Relaxed structures: Ba0.5Pb0.5Zr0.5Hf0.5O3/SrHfO3 on PbHfO3(001)

Each layer is strained to the substrate's lattice, and an alloy is one ordered cell. In a superlattice, the layers' middles were held while the interfaces relaxed.

Bulk Ba0.5Pb0.5Zr0.5Hf0.5O3, strained in its (001) plane, started from a⁻a⁻c⁺ tilts (Ba0.5Pb0.5Zr0.5Hf0.5O3), relaxed in r2SCAN:
{"group": "P-1", "cell": {"a": 5.814, "b": 5.814, "c": 8.417, "alpha": 90.03, "beta": 90.03, "gamma": 90.0}, "sites": [["Ba", "2i", 0.0084, 0.4916, 0.25], ["Hf", "1b", 0, 0, 0.5], ["Hf", "1e", 0.5, 0.5, 0], ["O", "2i", 0.0421, 0.0226, 0.7488], ["O", "2i", 0.22, 0.7215, 0.4998], ["O", "2i", 0.2216, 0.7201, 0.9999], ["O", "2i", 0.2768, 0.2215, 0.4737], ["O", "2i", 0.2784, 0.2233, 0.0263], ["O", "2i", 0.4773, 0.458, 0.7512], ["Pb", "2i", 0.4764, 0.0237, 0.75], ["Zr", "1a", 0, 0, 0], ["Zr", "1h", 0.5, 0.5, 0.5]]}

Bulk Ba0.5Pb0.5Zr0.5Hf0.5O3, strained in its (001) plane, started from a⁻a⁻c⁻ tilts (Ba0.5Pb0.5Zr0.5Hf0.5O3), relaxed in r2SCAN:
{"group": "P-1", "cell": {"a": 5.814, "b": 5.814, "c": 8.427, "alpha": 90.14, "beta": 90.23, "gamma": 90.0}, "sites": [["Ba", "2i", 0.0025, 0.5027, 0.2503], ["Hf", "1b", 0, 0, 0.5], ["Hf", "1e", 0.5, 0.5, 0], ["O", "2i", 0.0334, 0.9832, 0.7486], ["O", "2i", 0.213, 0.2854, 0.5005], ["O", "2i", 0.2176, 0.7159, 0.0137], ["O", "2i", 0.284, 0.2176, 0.9987], ["O", "2i", 0.2844, 0.7862, 0.4822], ["O", "2i", 0.4844, 0.5341, 0.751], ["Pb", "2i", 0.4757, 0.9768, 0.7504], ["Zr", "1a", 0, 0, 0], ["Zr", "1h", 0.5, 0.5, 0.5]]}

A superlattice of the two layers (5 Ba, 18 Hf, 72 O, 6 Pb, 13 Sr and 6 Zr atoms), relaxed in r2SCAN:
120
Lattice="5.814 0 0 0 5.814 0 -0.0559 -0.0919 49.6215" pbc="T T T"
Zr 5.805 0.041 0
Hf 2.93 2.934 0.001
O 4.151 1.243 0.158
O 4.599 4.115 0.211
Ba 2.914 0.007 2.117
O 2.63 2.968 2.098
O 0.173 5.617 2.129
Pb 0.036 3.113 2.151
O 4.521 1.6 4.061
Hf 5.807 -0.002 4.224
Zr 2.868 2.885 4.207
O 4.182 4.513 4.15
O 1.645 1.218 4.265
O 1.245 4.157 4.41
O 5.68 0.146 6.315
O 3.11 2.805 6.331
Pb 5.647 2.766 6.343
Ba 2.881 5.769 6.314
O 1.632 4.516 8.311
O 1.245 1.618 8.416
Hf 2.887 2.874 8.427
O 4.528 4.129 8.438
Zr 5.794 5.781 8.427
O 4.142 1.231 8.543
Pb 0.11 3.006 10.53
O 2.683 2.956 10.525
O 0.072 5.578 10.545
Ba 2.897 5.787 10.536
O 4.541 1.604 12.491
O 1.629 1.188 12.644
Zr 2.877 2.857 12.64
O 4.124 4.525 12.636
Hf 5.784 5.764 12.64
O 1.212 4.11 12.79
O 5.681 0.136 14.736
Ba 2.856 5.741 14.745
Pb 5.643 2.707 14.75
O 3.07 2.758 14.756
O 1.609 4.486 16.733
O 1.214 1.592 16.834
Hf 2.86 2.842 16.858
O 4.498 4.102 16.887
Zr 5.771 5.746 16.861
O 4.121 1.203 16.977
Pb 0.079 2.94 18.926
O 2.63 2.898 18.956
O 0.074 5.571 18.976
Ba 2.869 5.763 18.979
O 4.553 1.605 20.812
Zr 2.884 2.836 21.079
O 4.058 4.547 21.069
Hf 5.757 5.726 21.076
O 1.619 1.15 21.219
O 1.211 4.099 21.245
O 5.467 0.105 23.136
Pb 5.725 2.641 23.114
O 3.174 2.672 23.146
Sr 2.876 5.756 23.13
O 1.644 4.5 24.941
O 1.201 1.566 25.005
Hf 2.846 2.794 25.206
Hf 5.784 5.678 25.201
O 4.489 4.094 25.44
O 4.131 1.176 25.492
O 0.338 -0.031 27.232
Sr 5.733 2.642 27.222
O 2.468 2.913 27.238
Sr 2.882 5.573 27.227
O 4.134 1.178 28.974
O 4.489 4.08 28.98
Hf 2.858 2.812 29.275
Hf 5.758 5.712 29.275
O 1.229 1.527 29.556
O 1.575 4.436 29.576
Sr 2.821 0.051 31.309
O 3.262 2.722 31.31
Sr -0.022 2.955 31.304
O 5.35 5.635 31.309
O 1.226 1.534 33.045
O 1.569 4.441 33.045
Hf 2.851 2.815 33.346
Hf 5.758 5.722 33.346
O 4.133 1.189 33.647
O 4.476 4.096 33.647
O 0.355 -0.006 35.381
Sr 5.727 2.671 35.381
O 2.44 2.901 35.381
Sr 2.883 5.578 35.381
O 4.133 1.189 37.114
O 4.476 4.096 37.114
Hf 2.851 2.815 37.415
Hf 5.758 5.722 37.415
O 1.226 1.534 37.716
O 1.569 4.441 37.716
Sr 2.82 0.053 39.449
O 3.262 2.729 39.449
Sr -0.024 2.96 39.449
O 5.347 5.636 39.449
O 1.228 1.533 41.179
O 1.567 4.441 41.184
Hf 2.851 2.817 41.483
Hf 5.758 5.725 41.481
O 4.136 1.193 41.783
O 4.473 4.101 41.786
O 0.355 0.004 43.516
Sr 5.726 2.675 43.521
O 2.439 2.899 43.516
Sr 2.884 5.58 43.519
O 4.127 1.19 45.268
O 4.478 4.101 45.253
Hf -0.049 5.726 45.546
Hf 2.846 2.821 45.55
O 1.578 4.457 45.833
O 1.216 1.549 45.855
Sr 2.835 0.063 47.584
O 3.226 2.754 47.585
Sr -0.029 2.975 47.616
O 5.38 5.618 47.585
O 1.251 1.525 49.387
O 1.601 4.449 49.357
